Relaxed crystal structures

Tc2Si (P21/m), relaxed in r2SCAN:
{"group": "P2_1/m", "cell": {"a": 5.275, "b": 4.16, "c": 7.459, "beta": 96.56}, "sites": [["Tc", "2e", 0.0391, 0.25, 0.2288], ["Tc", "2e", 0.545, 0.25, 0.302], ["Tc", "2e", 0.2222, 0.25, 0.584], ["Tc", "2e", 0.6472, 0.25, 0.9462], ["Si", "2e", 0.7407, 0.25, 0.6266], ["Si", "2e", 0.1645, 0.25, 0.9187]]}
